Relaxed structures from a DFT study of an adatom of Pd on free-standing monolayer 2H-MoTe2

They can include metastable forms and reference structures, such as a clean host or a free molecule. Learned potentials proposed many of the starting structures, and made any amorphous part.

A slab (Mo36PdTe72, charge +2), relaxed in r2SCAN+rVV10:
109
Lattice="21.2375 0 0 -10.6187 18.3922 0 0 0 20" pbc="T T F"
Te 7.075 2.046 7.538
Te 10.618 2.046 7.525
Te 14.168 2.047 7.541
Te 5.308 5.104 7.539
Te 8.854 5.113 7.521
Te 12.391 5.107 7.521
Te 15.927 5.105 7.537
Te -3.537 8.171 7.523
Te -0.001 8.168 7.532
Te 3.542 8.177 7.522
Te 7.081 8.172 7.525
Te 10.618 8.176 7.521
Te 14.161 8.176 7.523
Te -5.311 11.242 7.523
Te -1.767 11.242 7.522
Te 1.772 11.236 7.523
Te 5.308 11.242 7.52
Te 8.856 11.247 7.541
Te 12.385 11.241 7.536
Te -3.544 14.307 7.531
Te -0.002 14.308 7.523
Te 3.551 14.312 7.538
Te -1.767 17.373 7.522
Te 1.772 17.368 7.52
Te 5.315 17.376 7.549
Te 3.539 2.043 7.561
Te 17.704 2.04 7.564
Te -1.767 5.102 7.551
Te 1.771 5.095 7.557
Te -7.085 14.312 7.551
Te 7.088 14.308 7.55
Te 10.618 14.311 7.563
Te -5.321 17.378 7.557
Te -0.002 2.004 7.664
Te -8.883 17.388 7.663
Te 8.886 17.393 7.669
Mo 10.627 -0.002 9.321
Mo 5.312 3.065 9.35
Mo 8.849 3.076 9.324
Mo 12.385 3.067 9.324
Mo 15.937 3.071 9.349
Mo -3.545 6.138 9.333
Mo 0.002 6.138 9.347
Mo 3.546 6.149 9.334
Mo 7.087 6.126 9.324
Mo 10.626 6.134 9.32
Mo 14.151 6.136 9.324
Mo -5.303 9.199 9.32
Mo -1.774 9.202 9.323
Mo 1.772 9.192 9.324
Mo 5.312 9.203 9.321
Mo 8.85 9.194 9.324
Mo 12.388 9.187 9.324
Mo 7.066 12.248 9.333
Mo -7.075 12.254 9.332
Mo -3.539 12.255 9.323
Mo 0.005 12.264 9.321
Mo 3.538 12.258 9.324
Mo 10.629 12.265 9.349
Mo -5.301 15.323 9.346
Mo -1.772 15.332 9.324
Mo 1.764 15.327 9.324
Mo 5.318 15.332 9.347
Mo -3.522 18.389 9.333
Mo 3.523 18.389 9.333
Mo 3.566 0.028 9.384
Mo 17.656 0.015 9.382
Mo 1.806 3.075 9.384
Mo 19.432 3.092 9.384
Mo 8.843 15.285 9.381
Mo 12.39 15.284 9.384
Mo 0.01 0.004 9.516
Te 7.098 2.046 11.132
Te 10.618 2.044 11.119
Te 14.146 2.047 11.128
Te 5.32 5.124 11.131
Te 8.859 5.115 11.124
Te 12.386 5.11 11.123
Te 15.916 5.125 11.132
Te -3.542 8.186 11.126
Te -0.001 8.192 11.13
Te 3.547 8.191 11.128
Te 7.08 8.173 11.119
Te 10.618 8.171 11.123
Te 14.162 8.177 11.121
Te -5.301 11.231 11.126
Te -1.764 11.244 11.121
Te 1.769 11.239 11.121
Te 5.298 11.231 11.13
Te 8.845 11.228 11.128
Te 12.397 11.221 11.132
Te -3.524 14.295 11.13
Te -0.002 14.304 11.121
Te 3.53 14.3 11.124
Te -5.261 17.367 11.149
Te -1.752 17.369 11.127
Te 1.758 17.364 11.13
Te 3.568 2.061 11.184
Te 17.673 2.056 11.179
Te -0.003 2.224 11.235
Te -1.788 5.158 11.155
Te 1.792 5.152 11.15
Te -7.046 14.266 11.153
Te 7.051 14.263 11.156
Te 10.617 14.276 11.179
Te -8.693 17.278 11.236
Te 8.7 17.285 11.227
Te 5.258 17.366 11.157
Pd 0.005 0.002 12.48

A slab (Mo36PdTe72, charge +2, net moment 2 μB), relaxed in r2SCAN+rVV10:
109
Lattice="21.2375 0 0 -10.6187 18.3922 0 0 0 20" pbc="T T F"
Te 7.074 2.049 7.539
Te 10.62 2.047 7.524
Te 14.166 2.048 7.539
Te 5.31 5.105 7.54
Te 8.851 5.112 7.52
Te 12.389 5.112 7.52
Te 15.931 5.105 7.539
Te -3.538 8.176 7.521
Te 0.001 8.168 7.534
Te 3.541 8.176 7.52
Te 7.081 8.176 7.524
Te 10.62 8.176 7.52
Te 14.159 8.177 7.524
Te -5.309 11.243 7.521
Te -1.77 11.242 7.522
Te 1.772 11.241 7.521
Te 5.311 11.242 7.52
Te 8.856 11.247 7.54
Te 12.385 11.246 7.539
Te -3.546 14.312 7.534
Te 0.001 14.308 7.521
Te 3.548 14.311 7.534
Te -1.77 17.373 7.521
Te 1.772 17.373 7.52
Te 3.536 2.043 7.561
Te 17.704 2.044 7.562
Te -1.769 5.101 7.552
Te 1.771 5.101 7.553
Te -7.087 14.313 7.554
Te 7.089 14.313 7.552
Te 10.621 14.313 7.561
Te -5.318 17.379 7.554
Te 5.319 17.378 7.551
Te 0.001 2.006 7.667
Te -8.883 17.393 7.667
Te 8.884 17.392 7.668
Mo 7.096 0 9.334
Mo 10.62 -0.001 9.32
Mo 14.145 -0.002 9.333
Mo 8.854 3.074 9.324
Mo 12.386 3.073 9.324
Mo 15.932 3.067 9.35
Mo -3.543 6.148 9.333
Mo 0.001 6.135 9.347
Mo 3.546 6.148 9.333
Mo 7.088 6.134 9.324
Mo 10.62 6.133 9.32
Mo 14.153 6.134 9.324
Mo -5.305 9.201 9.32
Mo -1.773 9.201 9.323
Mo 1.776 9.2 9.323
Mo 5.307 9.2 9.32
Mo 8.853 9.192 9.324
Mo 12.387 9.193 9.324
Mo -7.068 12.252 9.334
Mo -3.539 12.26 9.323
Mo 0.001 12.264 9.319
Mo 3.541 12.259 9.322
Mo 7.069 12.253 9.333
Mo 10.621 12.268 9.35
Mo -5.306 15.328 9.347
Mo -1.765 15.332 9.323
Mo 1.767 15.332 9.322
Mo 5.31 15.329 9.346
Mo 3.576 0.026 9.384
Mo 17.66 0.024 9.383
Mo 1.81 3.088 9.384
Mo 5.307 3.065 9.35
Mo 19.431 3.09 9.384
Mo 8.851 15.284 9.383
Mo 12.388 15.287 9.384
Mo 0.002 0.003 9.516
Te 7.097 2.049 11.13
Te 10.62 2.045 11.12
Te 14.143 2.048 11.129
Te 5.321 5.125 11.13
Te 8.855 5.114 11.124
Te 12.385 5.114 11.123
Te 15.919 5.125 11.13
Te -3.542 8.191 11.128
Te 0.002 8.193 11.127
Te 3.545 8.191 11.128
Te 7.079 8.177 11.12
Te 10.62 8.171 11.123
Te 14.161 8.177 11.12
Te -5.298 11.232 11.128
Te -1.766 11.244 11.12
Te 1.769 11.244 11.12
Te 5.3 11.232 11.128
Te 8.844 11.227 11.129
Te 12.396 11.226 11.131
Te -3.524 14.3 11.127
Te 0.001 14.305 11.12
Te 3.527 14.299 11.126
Te -1.755 17.369 11.128
Te 1.757 17.369 11.127
Te 3.567 2.061 11.185
Te 17.673 2.061 11.182
Te 0.001 2.224 11.232
Te -1.789 5.158 11.155
Te 1.792 5.157 11.154
Te -7.049 14.267 11.154
Te 7.05 14.267 11.154
Te 10.62 14.277 11.184
Te -8.694 17.284 11.234
Te 8.694 17.283 11.23
Te -5.258 17.368 11.154
Te 5.26 17.367 11.155
Pd -0.002 0.002 12.48

A slab (Mo36PdTe72, charge +2), relaxed in r2SCAN+rVV10:
109
Lattice="21.2375 0 0 -10.6187 18.3922 0 0 0 20" pbc="T T F"
Te 7.076 2.04 7.54
Te 10.625 2.042 7.525
Te 14.171 2.039 7.54
Te 5.315 5.1 7.538
Te 8.856 5.103 7.523
Te 12.39 5.104 7.522
Te 15.934 5.101 7.539
Te -3.537 8.168 7.523
Te 0.006 8.164 7.534
Te 3.547 8.166 7.523
Te 7.083 8.168 7.522
Te 10.625 8.173 7.522
Te 14.164 8.167 7.523
Te -5.303 11.238 7.522
Te -1.763 11.232 7.521
Te 1.772 11.234 7.521
Te 5.316 11.238 7.523
Te 8.86 11.237 7.539
Te 12.387 11.239 7.539
Te -7.078 14.302 7.547
Te -3.544 14.304 7.536
Te 0.007 14.303 7.523
Te 3.554 14.302 7.535
Te 7.089 14.304 7.548
Te -1.763 17.364 7.521
Te 1.773 17.365 7.522
Te 3.543 2.034 7.563
Te 17.705 2.036 7.562
Te -1.763 5.091 7.553
Te 1.773 5.092 7.552
Te 10.625 14.308 7.564
Te -5.311 17.372 7.553
Te 5.324 17.373 7.554
Te 0.007 2.001 7.665
Te -8.881 17.384 7.666
Te 8.891 17.382 7.666
Mo 5.311 3.066 9.35
Mo 8.855 3.062 9.325
Mo 12.395 3.065 9.325
Mo 15.935 3.066 9.35
Mo -3.536 6.138 9.333
Mo 0.005 6.133 9.347
Mo 3.547 6.134 9.333
Mo 7.094 6.128 9.325
Mo 10.622 6.133 9.321
Mo 14.155 6.124 9.325
Mo -5.305 9.197 9.321
Mo -1.77 9.191 9.323
Mo 1.782 9.193 9.323
Mo 5.313 9.196 9.321
Mo 8.851 9.181 9.325
Mo 12.397 9.184 9.325
Mo -7.067 12.245 9.333
Mo -3.528 12.249 9.323
Mo 3.54 12.248 9.324
Mo 7.079 12.248 9.333
Mo 0.004 12.259 9.32
Mo 10.622 12.262 9.35
Mo -5.308 15.324 9.347
Mo -1.763 15.322 9.324
Mo 1.777 15.324 9.324
Mo 5.315 15.323 9.347
Mo -3.513 18.382 9.334
Mo 0.004 18.389 9.321
Mo 3.525 18.381 9.334
Mo 3.579 0.012 9.382
Mo 17.673 0.016 9.383
Mo 1.816 3.08 9.383
Mo 19.433 3.075 9.383
Mo 8.844 15.273 9.382
Mo 12.406 15.275 9.381
Mo 0.004 0.002 9.515
Te 7.098 2.039 11.13
Te 10.625 2.04 11.121
Te 14.149 2.039 11.131
Te 5.326 5.12 11.132
Te 8.86 5.105 11.123
Te 12.386 5.107 11.124
Te 15.923 5.12 11.132
Te -3.541 8.183 11.126
Te 0.006 8.188 11.128
Te 3.55 8.181 11.126
Te 7.081 8.169 11.123
Te 10.625 8.168 11.124
Te 14.166 8.168 11.122
Te -5.293 11.228 11.127
Te -1.76 11.234 11.122
Te 1.769 11.235 11.122
Te 5.305 11.227 11.127
Te 8.849 11.218 11.13
Te 12.399 11.22 11.13
Te -3.523 14.292 11.125
Te 0.006 14.3 11.121
Te 3.533 14.291 11.127
Te -1.748 17.36 11.129
Te 1.758 17.361 11.129
Te 3.573 2.05 11.181
Te 17.675 2.052 11.182
Te 0.007 2.221 11.233
Te -1.783 5.147 11.153
Te 1.793 5.149 11.154
Te -7.041 14.257 11.157
Te 7.051 14.258 11.157
Te 10.625 14.273 11.178
Te -8.693 17.275 11.23
Te 8.703 17.273 11.231
Te -5.253 17.362 11.154
Te 5.266 17.363 11.153
Pd 0.003 0.001 12.479

A slab (Mo36PdTe72, charge +1, net moment 1 μB), relaxed in r2SCAN+rVV10:
109
Lattice="21.2375 0 0 -10.6187 18.3922 0 0 0 20" pbc="T T F"
Te 7.077 2.043 7.543
Te 10.621 2.043 7.529
Te 14.169 2.044 7.545
Te 5.31 5.1 7.544
Te 8.854 5.109 7.527
Te 12.394 5.106 7.528
Te 15.933 5.101 7.544
Te -3.535 8.171 7.528
Te 0.002 8.164 7.539
Te 3.544 8.174 7.526
Te 7.085 8.171 7.529
Te 10.621 8.172 7.527
Te 14.161 8.173 7.529
Te -5.308 11.238 7.528
Te -1.766 11.24 7.527
Te 1.775 11.237 7.527
Te 5.312 11.238 7.526
Te 8.858 11.245 7.545
Te 12.388 11.241 7.543
Te -3.542 14.307 7.538
Te 0.002 14.304 7.527
Te 3.551 14.309 7.541
Te -1.767 17.37 7.528
Te 1.775 17.368 7.527
Te 3.538 2.04 7.57
Te 17.708 2.038 7.573
Te -1.766 5.1 7.555
Te 1.774 5.097 7.559
Te -7.084 14.31 7.558
Te 7.091 14.307 7.557
Te 10.621 14.309 7.57
Te -5.317 17.374 7.56
Te 5.318 17.372 7.554
Te 0.002 2.003 7.671
Te -8.88 17.388 7.672
Te 8.885 17.389 7.672
Mo 8.855 3.07 9.328
Mo 12.387 3.064 9.328
Mo -3.541 6.14 9.337
Mo 3.548 6.147 9.336
Mo 7.086 6.128 9.328
Mo 10.626 6.129 9.324
Mo 14.157 6.133 9.328
Mo -5.302 9.194 9.324
Mo -1.77 9.2 9.326
Mo 1.775 9.195 9.326
Mo 5.314 9.196 9.324
Mo 8.854 9.192 9.328
Mo 12.39 9.188 9.328
Mo 7.07 12.247 9.336
Mo -7.069 12.251 9.337
Mo -3.537 12.255 9.326
Mo 0.005 12.26 9.323
Mo 3.543 12.257 9.326
Mo -1.765 15.328 9.327
Mo 1.767 15.325 9.326
Mo -3.523 18.388 9.337
Mo 0.007 18.389 9.324
Mo 3.529 18.388 9.337
Mo 3.577 0.021 9.388
Mo 17.657 0.011 9.387
Mo 1.807 3.084 9.387
Mo 5.315 3.062 9.353
Mo 15.934 3.064 9.354
Mo 19.438 3.095 9.387
Mo 0.003 6.13 9.35
Mo 10.626 12.26 9.354
Mo -5.301 15.322 9.351
Mo 5.315 15.327 9.35
Mo 8.848 15.284 9.386
Mo 12.393 15.283 9.388
Mo 0.005 -0.001 9.517
Te 7.1 2.044 11.133
Te 10.621 2.041 11.123
Te 14.147 2.044 11.132
Te 5.321 5.12 11.132
Te 8.858 5.111 11.124
Te 12.39 5.108 11.124
Te 15.922 5.121 11.133
Te -3.538 8.185 11.128
Te 0.003 8.189 11.128
Te 3.548 8.188 11.128
Te 7.083 8.172 11.121
Te 10.621 8.168 11.124
Te 14.163 8.174 11.123
Te -5.297 11.228 11.128
Te -1.763 11.241 11.122
Te 1.772 11.239 11.121
Te 5.301 11.227 11.129
Te 8.846 11.225 11.131
Te 12.399 11.221 11.134
Te -3.521 14.294 11.13
Te 0.002 14.3 11.122
Te 3.53 14.297 11.127
Te -1.752 17.366 11.128
Te 1.76 17.364 11.128
Te 3.569 2.059 11.183
Te 17.679 2.055 11.179
Te 0.002 2.222 11.234
Te -1.786 5.157 11.158
Te 1.794 5.153 11.154
Te -7.045 14.264 11.156
Te 7.053 14.261 11.156
Te 10.62 14.274 11.182
Te -8.692 17.279 11.234
Te 8.696 17.28 11.232
Te -5.257 17.363 11.155
Te 5.26 17.361 11.159
Pd 0.001 -0.001 12.474

A slab (Mo36PdTe72, charge +1, net moment 1 μB), relaxed in r2SCAN+rVV10:
109
Lattice="21.2375 0 0 -10.6187 18.3922 0 0 0 20" pbc="T T F"
Te 0.008 2.047 7.377
Te 3.546 2.041 7.365
Te 7.081 2.042 7.366
Te 10.619 2.042 7.365
Te 14.154 2.041 7.364
Te 17.693 2.047 7.376
Te -1.769 5.108 7.367
Te 1.772 5.114 7.365
Te 5.312 5.109 7.366
Te 8.85 5.106 7.364
Te 12.389 5.109 7.365
Te 15.929 5.115 7.364
Te -3.539 8.174 7.37
Te 0.002 8.173 7.37
Te 3.54 8.175 7.365
Te 7.079 8.175 7.365
Te 10.622 8.175 7.364
Te 14.16 8.175 7.364
Te -5.306 11.241 7.369
Te -1.769 11.238 7.369
Te 1.769 11.241 7.369
Te 5.309 11.239 7.365
Te 8.85 11.238 7.366
Te 12.391 11.24 7.365
Te -7.079 14.304 7.371
Te -3.54 14.306 7.37
Te 0.002 14.305 7.369
Te 3.541 14.304 7.37
Te 7.076 14.301 7.364
Te 10.625 14.301 7.365
Te -8.847 17.37 7.369
Te -5.308 17.371 7.371
Te -1.769 17.367 7.369
Te 1.771 17.371 7.37
Te 5.311 17.37 7.367
Te 8.851 17.362 7.377
Mo 7.083 0.002 9.166
Mo 10.617 0.001 9.165
Mo 17.696 -0.002 9.165
Mo -1.768 3.068 9.165
Mo 1.791 3.077 9.16
Mo 5.312 3.064 9.163
Mo 8.851 3.062 9.162
Mo 12.387 3.065 9.162
Mo 15.909 3.076 9.158
Mo -3.535 6.13 9.166
Mo -0.003 6.129 9.166
Mo 3.542 6.133 9.163
Mo 7.083 6.133 9.161
Mo 10.617 6.132 9.16
Mo 14.159 6.133 9.161
Mo -5.312 9.197 9.164
Mo -1.768 9.194 9.166
Mo 1.774 9.198 9.165
Mo 5.307 9.197 9.162
Mo 8.851 9.192 9.161
Mo 12.392 9.198 9.162
Mo -7.078 12.257 9.165
Mo -3.536 12.263 9.166
Mo -0.002 12.262 9.166
Mo 3.541 12.257 9.165
Mo 7.079 12.26 9.162
Mo 10.621 12.259 9.162
Mo -8.847 15.331 9.167
Mo -5.31 15.327 9.167
Mo -1.768 15.323 9.166
Mo 1.773 15.328 9.166
Mo 5.31 15.33 9.166
Mo 8.85 15.303 9.159
Mo -10.614 18.39 9.166
Mo -7.08 18.389 9.167
Mo 3.544 18.389 9.166
Te 0.003 2.044 10.974
Te 3.547 2.043 10.961
Te 7.082 2.045 10.961
Te 10.619 2.044 10.961
Te 14.152 2.043 10.96
Te 17.696 2.045 10.973
Te -1.769 5.104 10.967
Te 1.774 5.115 10.961
Te 5.314 5.11 10.957
Te 8.85 5.108 10.957
Te 12.387 5.111 10.956
Te 15.926 5.115 10.96
Te -3.54 8.174 10.961
Te 0.003 8.174 10.961
Te 3.542 8.174 10.961
Te 7.08 8.175 10.957
Te 10.621 8.174 10.957
Te 14.158 8.174 10.96
Te -5.307 11.239 10.962
Te -1.769 11.237 10.963
Te 1.77 11.24 10.962
Te 5.311 11.238 10.961
Te 8.85 11.236 10.957
Te 12.389 11.238 10.961
Te -7.079 14.303 10.962
Te -3.539 14.305 10.963
Te 0.003 14.305 10.963
Te 3.541 14.303 10.961
Te 7.077 14.299 10.96
Te 10.623 14.298 10.961
Te -8.851 17.372 10.968
Te -5.307 17.371 10.962
Te -1.768 17.369 10.962
Te 1.77 17.372 10.961
Te 5.315 17.372 10.966
Te 8.851 17.368 10.974
Pd 19.462 1.022 12.636

A slab (Mo36PdTe72), relaxed in r2SCAN+rVV10:
109
Lattice="21.2375 0 0 -10.6187 18.3922 0 0 0 20" pbc="T T F"
Te 7.074 2.046 7.547
Te 10.62 2.046 7.532
Te 14.166 2.046 7.547
Te 5.309 5.103 7.547
Te 8.85 5.109 7.533
Te 12.39 5.109 7.532
Te 15.932 5.103 7.546
Te -3.538 8.175 7.531
Te 0.001 8.167 7.542
Te 3.541 8.175 7.532
Te 7.082 8.174 7.533
Te 10.62 8.175 7.532
Te 14.158 8.174 7.533
Te -5.309 11.241 7.531
Te -1.769 11.24 7.53
Te 1.771 11.24 7.53
Te 5.311 11.241 7.531
Te 8.854 11.245 7.547
Te 12.385 11.245 7.547
Te -3.546 14.31 7.542
Te 0.001 14.306 7.53
Te 3.548 14.31 7.543
Te -1.769 17.372 7.531
Te 1.772 17.371 7.531
Te 3.535 2.041 7.575
Te 17.705 2.041 7.575
Te -1.768 5.101 7.559
Te 1.771 5.101 7.559
Te -7.085 14.31 7.559
Te 7.088 14.31 7.559
Te 10.62 14.312 7.575
Te -5.316 17.375 7.559
Te 5.318 17.375 7.559
Te 0.001 2.006 7.672
Te -8.88 17.39 7.673
Te 8.883 17.39 7.673
Mo 10.62 0 9.326
Mo 8.853 3.068 9.33
Mo 12.387 3.068 9.33
Mo -3.543 6.145 9.337
Mo 3.545 6.145 9.338
Mo 7.083 6.133 9.33
Mo 10.62 6.131 9.326
Mo 14.156 6.132 9.33
Mo -5.307 9.198 9.325
Mo -1.771 9.2 9.328
Mo 1.773 9.2 9.328
Mo 5.31 9.197 9.326
Mo 8.851 9.193 9.33
Mo 12.389 9.193 9.33
Mo -7.068 12.252 9.337
Mo -3.537 12.258 9.328
Mo 0.001 12.262 9.324
Mo 3.54 12.258 9.328
Mo 7.07 12.252 9.338
Mo -1.765 15.328 9.328
Mo 1.767 15.329 9.328
Mo -3.525 18.39 9.337
Mo 3.527 18.389 9.338
Mo 3.58 0.015 9.387
Mo 17.66 0.015 9.387
Mo 1.803 3.093 9.387
Mo 5.312 3.067 9.354
Mo 15.929 3.067 9.354
Mo 19.437 3.093 9.387
Mo 0.002 6.133 9.351
Mo 10.62 12.261 9.354
Mo -5.307 15.327 9.351
Mo 5.31 15.327 9.351
Mo 8.843 15.286 9.387
Mo 12.396 15.286 9.387
Mo 0.002 0.001 9.515
Te 7.096 2.045 11.132
Te 10.62 2.044 11.122
Te 14.145 2.045 11.132
Te 5.319 5.122 11.132
Te 8.853 5.111 11.123
Te 12.387 5.112 11.123
Te 15.921 5.122 11.132
Te -3.542 8.189 11.127
Te 0.001 8.19 11.127
Te 3.544 8.189 11.127
Te 7.08 8.175 11.122
Te 10.62 8.171 11.123
Te 14.16 8.175 11.122
Te -5.298 11.23 11.127
Te -1.766 11.242 11.121
Te 1.768 11.242 11.122
Te 5.301 11.23 11.127
Te 8.843 11.227 11.132
Te 12.397 11.227 11.132
Te -3.525 14.298 11.127
Te 0.001 14.303 11.122
Te 3.528 14.298 11.127
Te -1.755 17.368 11.127
Te 1.758 17.368 11.127
Te 3.564 2.058 11.177
Te 17.676 2.058 11.177
Te 0.001 2.223 11.231
Te -1.788 5.157 11.155
Te 1.791 5.157 11.156
Te -7.047 14.265 11.155
Te 7.05 14.265 11.156
Te 10.62 14.278 11.177
Te -8.693 17.282 11.231
Te 8.697 17.282 11.231
Te -5.258 17.365 11.156
Te 5.26 17.365 11.156
Pd 0.002 0.002 12.47

A slab (Mo36PdTe72), relaxed in r2SCAN+rVV10:
109
Lattice="21.2375 0 0 -10.6187 18.3922 0 0 0 20" pbc="T T F"
Te 0.008 2.048 7.381
Te 3.547 2.043 7.373
Te 7.082 2.042 7.374
Te 10.616 2.041 7.373
Te 14.151 2.042 7.37
Te 17.693 2.048 7.38
Te -1.769 5.111 7.374
Te 1.774 5.114 7.373
Te 5.31 5.109 7.375
Te 8.848 5.109 7.374
Te 12.387 5.11 7.372
Te 15.925 5.117 7.369
Te -3.539 8.175 7.379
Te 0 8.173 7.381
Te 3.539 8.177 7.376
Te 7.078 8.176 7.374
Te 10.618 8.176 7.372
Te 14.158 8.179 7.373
Te -5.306 11.24 7.379
Te -1.769 11.24 7.382
Te 1.769 11.24 7.381
Te 5.306 11.24 7.375
Te 8.848 11.241 7.375
Te 12.392 11.239 7.374
Te -7.076 14.304 7.379
Te -3.538 14.304 7.382
Te 0 14.305 7.382
Te 3.54 14.306 7.381
Te 7.076 14.301 7.373
Te 10.624 14.3 7.371
Te -8.845 17.368 7.373
Te -5.308 17.37 7.38
Te -1.769 17.368 7.381
Te 1.77 17.37 7.379
Te 5.309 17.371 7.374
Te 8.85 17.363 7.382
Mo 3.538 0 9.172
Mo 7.081 0.002 9.173
Mo 10.619 0.001 9.173
Mo 14.162 0 9.171
Mo 17.695 -0.001 9.169
Mo -1.769 3.07 9.168
Mo 1.788 3.075 9.166
Mo 5.316 3.064 9.169
Mo 8.85 3.065 9.169
Mo 12.384 3.064 9.166
Mo 15.91 3.077 9.16
Mo -3.538 6.129 9.17
Mo -0.001 6.126 9.173
Mo 3.54 6.135 9.17
Mo 7.08 6.132 9.168
Mo 10.618 6.133 9.166
Mo 14.157 6.136 9.166
Mo -5.31 9.196 9.172
Mo -1.77 9.195 9.175
Mo 1.771 9.196 9.174
Mo 5.309 9.198 9.17
Mo 8.849 9.196 9.168
Mo 12.387 9.197 9.168
Mo -7.078 12.259 9.173
Mo -3.539 12.261 9.177
Mo 0 12.262 9.177
Mo 3.54 12.261 9.174
Mo 7.074 12.26 9.169
Mo 10.623 12.26 9.168
Mo -8.848 15.328 9.171
Mo -5.308 15.327 9.175
Mo -1.769 15.326 9.177
Mo 1.77 15.328 9.175
Mo 5.312 15.332 9.173
Mo 8.851 15.306 9.164
Mo -10.611 18.389 9.167
Te 0.003 2.044 10.975
Te 3.548 2.045 10.965
Te 7.083 2.045 10.967
Te 10.618 2.045 10.965
Te 14.152 2.046 10.961
Te 17.692 2.048 10.972
Te -1.771 5.104 10.969
Te 1.775 5.113 10.966
Te 5.312 5.11 10.962
Te 8.85 5.11 10.961
Te 12.387 5.11 10.959
Te 15.922 5.115 10.961
Te -3.541 8.171 10.966
Te 0 8.171 10.967
Te 3.542 8.175 10.967
Te 7.08 8.175 10.963
Te 10.618 8.174 10.962
Te 14.155 8.175 10.964
Te -5.31 11.238 10.969
Te -1.769 11.238 10.971
Te 1.771 11.239 10.97
Te 5.309 11.239 10.967
Te 8.849 11.239 10.961
Te 12.389 11.237 10.965
Te -7.079 14.304 10.966
Te -3.539 14.305 10.971
Te 0.002 14.306 10.972
Te 3.543 14.307 10.967
Te 7.078 14.3 10.964
Te 10.623 14.299 10.964
Te -8.851 17.371 10.968
Te -5.31 17.372 10.967
Te -1.769 17.372 10.969
Te 1.772 17.373 10.967
Te 5.315 17.375 10.969
Te 8.852 17.368 10.973
Pd 19.456 1.024 12.631

A slab (Mo36PdTe72), relaxed in HSE06:
109
Lattice="21.0747 0 0 -10.5374 18.2512 0 0 0 20" pbc="T T F"
Te 3.508 2.025 7.544
Te 7.019 2.029 7.518
Te 10.538 2.03 7.505
Te 14.056 2.029 7.519
Te 17.567 2.025 7.543
Te -1.756 5.061 7.529
Te 1.757 5.062 7.528
Te 5.267 5.065 7.518
Te 8.781 5.07 7.505
Te 12.294 5.07 7.505
Te 15.808 5.065 7.518
Te -3.512 8.112 7.503
Te 0 8.104 7.513
Te 3.513 8.112 7.503
Te 7.027 8.111 7.505
Te 10.538 8.112 7.505
Te 14.049 8.111 7.505
Te -5.269 11.154 7.503
Te -1.756 11.154 7.503
Te 1.757 11.154 7.502
Te 5.269 11.154 7.503
Te 8.785 11.159 7.518
Te 12.29 11.158 7.518
Te -7.033 14.2 7.529
Te -3.52 14.201 7.514
Te 0 14.197 7.503
Te 3.521 14.201 7.515
Te 7.033 14.2 7.528
Te 10.538 14.201 7.543
Te -5.276 17.243 7.529
Te -1.756 17.238 7.504
Te 1.757 17.238 7.504
Te 5.276 17.242 7.529
Te 0 1.99 7.636
Te -8.814 17.257 7.637
Te 8.814 17.257 7.638
Mo 3.548 0.014 9.347
Mo 10.538 -0.001 9.291
Mo 17.526 0.015 9.348
Mo 5.27 3.043 9.317
Mo 8.784 3.044 9.295
Mo 12.291 3.044 9.295
Mo 15.806 3.043 9.317
Mo 1.787 3.067 9.346
Mo 19.288 3.066 9.347
Mo -3.515 6.097 9.301
Mo 0.001 6.084 9.313
Mo 3.516 6.097 9.301
Mo 7.028 6.086 9.294
Mo 10.538 6.084 9.292
Mo 14.047 6.085 9.295
Mo -5.267 9.127 9.29
Mo -1.758 9.128 9.292
Mo 1.759 9.129 9.292
Mo 5.268 9.127 9.29
Mo 8.782 9.122 9.294
Mo 12.293 9.123 9.295
Mo -7.015 12.159 9.301
Mo -3.512 12.165 9.292
Mo 0.001 12.168 9.289
Mo 3.512 12.164 9.292
Mo 7.015 12.159 9.301
Mo 10.538 12.167 9.317
Mo -5.269 15.211 9.314
Mo -1.753 15.211 9.293
Mo 1.753 15.211 9.293
Mo 5.27 15.21 9.314
Mo 8.776 15.17 9.347
Mo 12.298 15.171 9.347
Mo -3.5 18.248 9.302
Mo 3.5 18.247 9.302
Mo 0.001 0.001 9.475
Te 3.535 2.042 11.13
Te 7.039 2.029 11.089
Te 10.538 2.028 11.08
Te 14.036 2.029 11.089
Te 17.54 2.042 11.131
Te -1.773 5.112 11.109
Te 1.775 5.113 11.11
Te 5.276 5.083 11.089
Te 8.784 5.072 11.081
Te 12.291 5.072 11.081
Te 15.799 5.083 11.089
Te -3.515 8.125 11.084
Te 0 8.125 11.083
Te 3.516 8.125 11.084
Te 7.024 8.113 11.08
Te 10.538 8.109 11.081
Te 14.051 8.113 11.079
Te -5.259 11.145 11.084
Te 5.26 11.145 11.084
Te 8.775 11.141 11.088
Te 12.301 11.141 11.089
Te -1.753 11.155 11.079
Te 1.754 11.155 11.079
Te -6.998 14.16 11.11
Te -3.502 14.19 11.084
Te 0 14.193 11.079
Te 3.502 14.19 11.084
Te 6.998 14.159 11.111
Te 10.537 14.169 11.131
Te -5.224 17.232 11.111
Te -1.744 17.234 11.085
Te 1.744 17.234 11.085
Te 5.224 17.232 11.111
Te 0.001 2.192 11.177
Te -8.641 17.156 11.178
Te 8.641 17.155 11.177
Pd -0.001 0 12.498
